Relaxed point defects in BiInO3 (Pna21)

Each is one defect in a periodic cell, named by the atoms that it adds and removes. Nearby atoms may have rearranged, and its site needn't be the most stable one. Unless it was free, the lattice is the bulk crystal's, which may come from another functional.

One O vacancy (Bi16In16O47), relaxed in r2SCAN:
79
Lattice="0 -11.2479 0 5.9652 -5.6239 -8.4355 0 11.2479 16.8711" pbc="T T T"
O 3.258 -11.869 -4.492
O 3.242 -6.24 -4.5
Bi 5.584 -5.67 -4.198
Bi 5.592 -11.245 -4.135
O 4.277 -9.631 -3.016
O 4.231 -3.923 -2.989
O 4.966 -12.245 -2.298
In 2.953 -11.251 -2.318
O 2.008 -7.537 -2.276
O 4.957 -6.555 -2.286
In 2.969 -5.609 -2.306
O 1.988 -1.91 -2.277
In 5.96 -2.881 -2.232
O 2.698 -10.622 -0.296
O 5.689 -9.062 -0.276
O 2.704 -4.993 -0.279
O 5.699 -3.467 -0.241
Bi 0.335 -11.119 0.064
Bi 3.32 -8.451 0.058
Bi 0.355 -5.677 0.075
Bi 3.334 -2.837 0.054
O 1.744 -7.304 1.213
O 4.748 -1.101 1.244
O 4.741 -6.739 1.256
O 1.789 -1.741 1.27
In 2.989 -5.632 1.898
In 0.018 -2.803 1.878
In 2.987 -0.017 1.889
O 1.011 0.937 1.937
O 3.961 -9.342 1.963
O 0.97 -4.726 1.954
O 3.976 -3.729 1.955
In 0.033 -8.321 2.346
O 3.258 -6.272 3.922
O 0.255 -2.205 3.925
O 3.26 -0.618 3.929
Bi 5.592 -5.667 4.244
Bi 2.603 -2.768 4.226
Bi 5.606 -0.023 4.244
Bi 2.652 2.808 4.228
O 4.208 -3.932 5.399
O 1.217 1.114 5.441
O 1.21 -4.513 5.462
O 4.19 1.713 5.452
O 4.953 -6.554 6.142
In 2.967 -5.608 6.102
In 0.002 -2.816 6.135
In 5.948 -2.833 6.085
O 1.985 -1.889 6.133
O 4.974 -0.916 6.136
In 2.968 0.003 6.12
In 5.958 2.796 6.137
O 1.901 3.755 6.061
O 2.722 -5.034 8.137
O 5.668 -3.411 8.101
O 2.717 0.623 8.147
O 5.664 2.173 8.152
Bi 0.387 -5.589 8.469
Bi 3.456 -2.84 8.518
Bi 0.39 -0.018 8.51
Bi 3.371 2.782 8.475
O 1.749 -1.682 9.702
O 4.714 -1.134 9.68
O 1.76 3.916 9.684
O 4.737 4.503 9.682
In 0.016 -2.807 10.334
In 2.995 -0.009 10.347
In 0.012 2.823 10.327
In 2.994 5.601 10.325
O 4.001 -3.764 10.379
O 0.998 0.916 10.392
O 3.969 1.899 10.37
O 0.995 6.535 10.37
O 0.277 -2.218 12.376
O 0.321 3.447 12.36
Bi 2.61 -2.784 12.688
Bi 2.611 2.852 12.677
O 1.229 1.107 13.869
O 1.227 6.731 13.886
